Relaxed crystal structures

Ca6As2Se3 (C2/m), relaxed in r2SCAN+rVV10:
{"group": "C2/m", "cell": {"a": 7.316, "b": 12.578, "c": 7.354, "beta": 108.89}, "sites": [["As", "4g", 0, 0.1691, 0], ["Se", "2c", 0, 0, 0.5], ["Se", "4h", 0, 0.3467, 0.5], ["Ca", "4i", 0.2189, 0, 0.2507], ["Ca", "8j", 0.2713, 0.3159, 0.2585]]}

Ca2YAsSe2 (Immm), relaxed in r2SCAN+rVV10:
{"group": "Immm", "cell": {"a": 4.182, "b": 12.523, "c": 5.827}, "sites": [["Y", "2a", 0, 0, 0], ["Ca", "4g", 0, 0.3388, 0], ["As", "2c", 0.5, 0.5, 0], ["Se", "4h", 0, 0.3375, 0.5]]}

Be6As2Se3 (I-4m2), relaxed in r2SCAN+rVV10:
{"group": "I-4m2", "cell": {"a": 3.665, "c": 26.122}, "sites": [["Be", "2a", 0, 0, 0], ["Be", "2b", 0, 0, 0.5], ["Be", "4e", 0, 0, 0.3963], ["Be", "4e", 0, 0, 0.201], ["As", "4f", 0, 0.5, 0.0519], ["Se", "4f", 0, 0.5, 0.848], ["Se", "2c", 0, 0.5, 0.25]]}

Be5SiAs2Se4 (P-4m2), relaxed in r2SCAN+rVV10:
{"group": "P-4m2", "cell": {"a": 3.688, "c": 15.583}, "sites": [["Si", "1a", 0, 0, 0], ["As", "2g", 0, 0.5, 0.0929], ["Be", "2f", 0.5, 0.5, 0.1726], ["Se", "2g", 0, 0.5, 0.7453], ["Be", "2e", 0, 0, 0.3365], ["Se", "2g", 0, 0.5, 0.4182], ["Be", "1c", 0.5, 0.5, 0.5]]}

Be5GeAs2Se4 (P-4m2), relaxed in r2SCAN+rVV10:
{"group": "P-4m2", "cell": {"a": 3.715, "c": 15.603}, "sites": [["Ge", "1a", 0, 0, 0], ["As", "2g", 0, 0.5, 0.0969], ["Be", "2f", 0.5, 0.5, 0.1747], ["Se", "2g", 0, 0.5, 0.7435], ["Be", "2e", 0, 0, 0.3377], ["Se", "2g", 0, 0.5, 0.4188], ["Be", "1c", 0.5, 0.5, 0.5]]}

Be5ZnAs2Se3 (I-4m2), relaxed in r2SCAN+rVV10:
{"group": "I-4m2", "cell": {"a": 3.74, "c": 26.278}, "sites": [["Be", "2a", 0, 0, 0], ["Zn", "2b", 0, 0, 0.5], ["Be", "4e", 0, 0, 0.393], ["Be", "4e", 0, 0, 0.2021], ["As", "4f", 0, 0.5, 0.0572], ["Se", "4f", 0, 0.5, 0.8457], ["Se", "2c", 0, 0.5, 0.25]]}

MgBe5As2Se3 (Imm2), relaxed in r2SCAN+rVV10:
{"group": "Imm2", "cell": {"a": 3.732, "b": 3.733, "c": 27.472}, "sites": [["Be", "2a", 0, 0, 0], ["Be", "2a", 0, 0, 0.5], ["Be", "2a", 0, 0, 0.5979], ["Be", "2a", 0, 0, 0.8112], ["Be", "2a", 0, 0, 0.4024], ["Mg", "2a", 0, 0, 0.2042], ["As", "2b", 0, 0.5, 0.0488], ["As", "2b", 0, 0.5, 0.4513], ["Se", "2b", 0, 0.5, 0.6427], ["Se", "2b", 0, 0.5, 0.2656], ["Se", "2b", 0, 0.5, 0.8572]]}

Be5ZnAs2Se3 (Imm2), relaxed in r2SCAN+rVV10:
{"group": "Imm2", "cell": {"a": 3.717, "b": 3.717, "c": 26.859}, "sites": [["Be", "2a", 0, 0, 0], ["Be", "2a", 0, 0, 0.5], ["Be", "2a", 0, 0, 0.6002], ["Be", "2a", 0, 0, 0.8063], ["Be", "2a", 0, 0, 0.3999], ["Zn", "2a", 0, 0, 0.2029], ["As", "2b", 0, 0.5, 0.0501], ["As", "2b", 0, 0.5, 0.45], ["Se", "2b", 0, 0.5, 0.6459], ["Se", "2b", 0, 0.5, 0.2599], ["Se", "2b", 0, 0.5, 0.8536]]}

Be3As2Se2 (I41/amd), relaxed in r2SCAN:
{"group": "I4_1/amd", "origin": 1, "cell": {"a": 3.732, "c": 36.107}, "sites": [["Be", "4a", 0, 0, 0], ["Be", "8e", 0, 0, 0.4294], ["As", "8e", 0, 0, 0.1468], ["Se", "8e", 0, 0, 0.2851]]}

LiAl2AsSe2 (I-4m2), relaxed in r2SCAN+rVV10:
{"group": "I-4m2", "cell": {"a": 3.939, "c": 17.565}, "sites": [["Li", "2a", 0, 0, 0], ["Al", "4e", 0, 0, 0.3314], ["As", "2d", 0, 0.5, 0.75], ["Se", "4f", 0, 0.5, 0.0887]]}

LiBeSiAsSe2 (C2221), relaxed in r2SCAN:
{"group": "C222_1", "cell": {"a": 5.32, "b": 17.219, "c": 5.309}, "sites": [["Li", "4b", 0, 0.7509, 0.25], ["Be", "4b", 0, 0.4216, 0.25], ["Si", "4b", 0, 0.0761, 0.25], ["As", "4a", 0.73, 0, 0], ["Se", "8c", 0.251, 0.1539, 1.0023]]}

Be3SiAs2Se2 (Pmc21), relaxed in r2SCAN+rVV10:
{"group": "Pmc2_1", "cell": {"a": 3.691, "b": 12.763, "c": 6.101}, "sites": [["Si", "2a", 0, 0.0825, 0], ["Be", "2b", 0.5, 0.1711, 0.497], ["Be", "2b", 0.5, 0.339, 0.0114], ["Be", "2a", 0, 0.4178, 0.5077], ["As", "2a", 0, 0.092, 0.3838], ["As", "2b", 0.5, 0.1764, 0.8661], ["Se", "2b", 0.5, 0.3376, 0.3799], ["Se", "2a", 0, 0.4181, 0.8802]]}

Be5ZnAs2Se3 (C2221), relaxed in r2SCAN+rVV10:
{"group": "C222_1", "cell": {"a": 5.257, "b": 26.807, "c": 5.257}, "sites": [["Be", "4b", 0, 0.25, 0.25], ["Be", "4b", 0, 0.7568, 0.25], ["Be", "4b", 0, 0.6443, 0.25], ["Be", "4b", 0, 0.4531, 0.25], ["Be", "4b", 0, 0.0476, 0.25], ["Zn", "4b", 0, 0.8535, 0.25], ["As", "8c", 0.2319, 0.2996, 0.5183], ["Se", "8c", 0.2376, 0.4059, 0.9887], ["Se", "4a", 0.2461, 0, 0]]}
